Relaxed surfaces of Cu2WS4 (I-42m)

Miller indices refer to the conventional cell with roughly a = 5.4 Å, c = 10.1 Å. A slab's termination, or an adsorbate's site, needn't be the most stable one. Unless it was free, the lattice is the bulk crystal's, which may come from another functional.

A (001) slab (6 Cu, 12 S and 3 W atoms), relaxed in r2SCAN+rVV10:
21
Lattice="5.3924 0 0 0 5.3924 0 0 0 27.0114" pbc="T T F"
S 4.101 1.292 7.141
S 1.292 4.101 7.141
W 0 0 8.423
Cu 2.696 0 8.438
Cu 0 2.696 8.438
S 1.284 1.284 9.723
S 4.108 4.108 9.723
S 3.985 1.408 12.216
S 1.408 3.985 12.216
Cu 2.696 0 13.506
Cu 0 2.696 13.506
W 2.696 2.696 13.506
S 1.408 1.408 14.795
S 3.985 3.985 14.795
S 4.108 1.284 17.289
S 1.284 4.108 17.289
W 0 0 18.588
Cu 2.696 0 18.573
Cu 0 2.696 18.573
S 1.292 1.292 19.87
S 4.101 4.101 19.87

A (001) slab (10 Cu, 20 S and 5 W atoms), relaxed in r2SCAN+rVV10 with the first 11 atoms held:
35
Lattice="5.3924 0 0 0 5.3924 0 0 0 36.708" pbc="T T F"
S 1.422 1.422 14.793
S 3.971 3.971 14.793
S 4.118 1.275 17.067
S 1.275 4.118 17.067
W 0 0 18.354
Cu 2.696 0 18.354
Cu 0 2.696 18.354
S 1.275 1.275 19.641
S 4.118 4.118 19.641
S 3.971 1.422 21.915
S 1.422 3.971 21.915
S 4.101 1.292 7.122
S 1.292 4.101 7.122
W 0 0 8.404
Cu 2.696 0 8.419
Cu 0 2.696 8.419
S 1.285 1.285 9.703
S 4.108 4.108 9.703
S 3.992 1.4 12.206
S 1.4 3.992 12.206
Cu 2.696 0 13.5
Cu 0 2.696 13.5
W 2.696 2.696 13.481
Cu 2.696 0 23.208
Cu 0 2.696 23.208
W 2.696 2.696 23.227
S 1.4 1.4 24.502
S 3.992 3.992 24.502
S 4.108 1.285 27.005
S 1.285 4.108 27.005
W 0 0 28.304
Cu 2.696 0 28.289
Cu 0 2.696 28.289
S 1.292 1.292 29.586
S 4.101 4.101 29.586
